Relaxed point defects in ScTi2N3 (C2/m)

Each is one defect in a periodic cell, named by the atoms that it adds and removes. Nearby atoms may have rearranged, and its site needn't be the most stable one. Unless it was free, the lattice is the bulk crystal's, which may come from another functional.

One interstitial H atom (HN24Sc8Ti16), relaxed in r2SCAN with the lattice free:
49
Lattice="-6.1509 -4.5843 -4.9838 1.7413 0 9.9876 -6.1509 4.5843 -4.9838" pbc="T T T"
N -11.395 -0.001 -8.683
N -9.677 -0.001 -6.387
Sc -8.8 -1.526 -4.976
Ti -11.386 -0.001 -4.964
Ti -6.147 -0.001 -4.97
Sc -8.8 1.523 -4.976
H -9.749 -0.001 -4.312
N -5.274 -1.507 -3.703
N -7.788 -0.001 -3.667
N -5.274 1.504 -3.703
Ti -4.395 -3.062 -2.504
Ti -7.031 -1.53 -2.494
Ti -9.673 -0.001 -2.534
Ti -4.399 -0.001 -2.487
Ti -7.031 1.527 -2.494
Ti -4.395 3.059 -2.504
N -6.134 -3.091 -1.276
N -8.784 -1.5 -1.283
N -3.498 -1.506 -1.288
N -6.181 -0.001 -1.297
N -8.784 1.497 -1.283
N -3.498 1.503 -1.288
N -6.134 3.088 -1.276
Sc -5.282 -1.523 0.001
Ti -7.915 -0.001 0.004
Ti -2.64 -0.001 0.02
Sc -5.282 1.52 0.001
N -7.062 -1.503 1.29
N -1.774 -1.505 1.285
N -4.375 -0.001 1.311
N -7.062 1.5 1.29
N -1.774 1.502 1.285
N -4.468 -2.96 1.351
N -4.468 2.957 1.351
Ti -6.164 -3.045 2.507
Ti -3.523 -1.524 2.499
Ti -6.169 -0.001 2.501
Ti -0.867 -0.001 2.491
Ti -3.523 1.521 2.499
Ti -6.164 3.042 2.507
N -5.278 -1.496 3.724
N -2.67 -0.001 3.697
N -5.278 1.493 3.724
Sc -4.408 -3.057 4.99
Sc -1.758 -1.527 4.996
Sc -1.758 1.525 4.996
Sc -4.408 3.054 4.99
N -0.854 -0.001 6.3
N 0.84 -0.001 8.676
